Relaxed surfaces of GaGeRu2 (P4/mmm)

Miller indices refer to the conventional cell with roughly a = 4.2 Å, c = 3.0 Å. A slab's termination, or an adsorbate's site, needn't be the most stable one. Unless it was free, the lattice is the bulk crystal's, which may come from another functional.

A (100) slab (2 Ga, 2 Ge and 4 Ru atoms), relaxed in RPBE with the first 4 atoms held:
8
Lattice="3.046 0 0 0 4.3088 0 0 0 20.8831" pbc="T T F"
Ge 0 2.154 5.92
Ru 1.523 0 6.013
Ga 0 0 8.114
Ru 1.523 2.154 8.114
Ru 1.523 0 10.19
Ge 0 2.154 10.271
Ru 1.523 2.154 12.289
Ga 0 0 12.575

A (100) slab (2 Ga, 2 Ge and 4 Ru atoms), relaxed in RPBE with the first 4 atoms held:
8
Lattice="3.046 0 0 0 4.3088 0 0 0 20.8831" pbc="T T F"
Ga 0 0 5.782
Ru 1.523 2.154 6.072
Ru 1.523 0 8.114
Ge 0 2.154 8.114
Ru 1.523 2.154 10.194
Ga 0 0 10.25
Ru 1.523 0 12.337
Ge 0 2.154 12.428

A (100) slab with H added as an adsorbate (4 Ga, 4 Ge, 1 H and 8 Ru atoms), relaxed in RPBE with the first 8 atoms held:
17
Lattice="3.046 4.3088 0 -3.046 4.3088 0 0 0 20.8831" pbc="T T F"
Ge 0 2.154 5.92
Ge 0 6.463 5.92
Ru -1.523 4.309 6.013
Ru 1.523 4.309 6.013
Ga 0 0 8.114
Ru -1.523 2.154 8.114
Ru 1.523 2.154 8.114
Ga 0 4.309 8.114
Ru 1.525 4.257 10.211
Ru -1.521 4.36 10.211
Ge -0.019 2.154 10.26
Ge 0.018 6.463 10.256
Ru 1.515 6.463 12.248
Ru 1.509 2.154 12.352
Ga -0.006 4.313 12.617
Ga 3.04 4.305 12.617
H 1.454 2.154 13.976

A (100) slab with H added as an adsorbate (4 Ga, 4 Ge, 1 H and 8 Ru atoms), relaxed in RPBE with the first 8 atoms held:
17
Lattice="3.046 4.3088 0 -3.046 4.3088 0 0 0 20.8831" pbc="T T F"
Ge 0 2.154 5.92
Ge 0 6.463 5.92
Ru -1.523 4.309 6.013
Ru 1.523 4.309 6.013
Ga 0 0 8.114
Ru -1.523 2.154 8.114
Ru 1.523 2.154 8.114
Ga 0 4.309 8.114
Ru -1.522 4.309 10.206
Ru 1.522 4.309 10.206
Ge 0 2.152 10.252
Ge 0 6.466 10.263
Ru -1.417 2.154 12.326
Ru 1.417 2.154 12.326
Ga 0 4.433 12.573
Ga 0 8.496 12.578
H 0 2.161 13.49

A (100) slab with H added as an adsorbate (4 Ga, 4 Ge, 1 H and 8 Ru atoms), relaxed in RPBE with the first 8 atoms held:
17
Lattice="3.046 4.3088 0 -3.046 4.3088 0 0 0 20.8831" pbc="T T F"
Ga 0 0 5.782
Ga 0 4.309 5.782
Ru -1.523 2.154 6.072
Ru 1.523 2.154 6.072
Ge 0 2.154 8.114
Ru -1.523 4.309 8.114
Ru 1.523 4.309 8.114
Ge 0 6.463 8.114
Ru -1.523 2.165 10.211
Ga 0.006 4.309 10.246
Ga 3.04 4.309 10.246
Ru -1.523 6.453 10.211
Ru 1.523 4.309 12.309
Ge 0 2.154 12.443
Ru -1.523 4.309 12.415
Ge 0 6.463 12.443
H -1.523 4.309 14.035

A (100) slab with CH3 added as an adsorbate (1 C, 4 Ga, 4 Ge, 3 H and 8 Ru atoms), relaxed in RPBE with the first 8 atoms held:
20
Lattice="3.046 4.3088 0 -3.046 4.3088 0 0 0 20.8831" pbc="T T F"
Ga 0 0 5.782
Ga 0 4.309 5.782
Ru -1.523 2.154 6.072
Ru 1.523 2.154 6.072
Ge 0 2.154 8.114
Ru -1.523 4.309 8.114
Ru 1.523 4.309 8.114
Ge 0 6.463 8.114
Ru -1.524 2.163 10.208
Ru -1.524 6.457 10.206
Ga -3.034 4.31 10.259
Ga -0.012 4.31 10.26
Ru 1.525 4.308 12.303
Ge -0.003 2.16 12.401
Ge 0.005 6.468 12.401
Ru -1.522 4.318 12.486
C -1.516 4.378 14.67
H -0.622 3.871 15.049
H -1.516 5.414 15.025
H -2.409 3.87 15.052

A (100) slab with CH3 added as an adsorbate (1 C, 4 Ga, 4 Ge, 3 H and 8 Ru atoms), relaxed in RPBE with the first 8 atoms held:
20
Lattice="3.046 4.3088 0 -3.046 4.3088 0 0 0 20.8831" pbc="T T F"
Ge 0 2.154 5.92
Ge 0 6.463 5.92
Ru -1.523 4.309 6.013
Ru 1.523 4.309 6.013
Ga 0 0 8.114
Ru -1.523 2.154 8.114
Ru 1.523 2.154 8.114
Ga 0 4.309 8.114
Ru 1.523 4.26 10.209
Ru -1.523 4.36 10.207
Ge 0 2.155 10.27
Ge 0 6.464 10.27
Ru 1.523 6.461 12.242
Ru 1.523 2.162 12.423
Ga -3.039 4.311 12.531
Ga -0.007 4.311 12.531
C 1.523 2.219 14.627
H 0.63 1.718 15.02
H 1.523 3.252 15.001
H -0.63 6.027 15.02
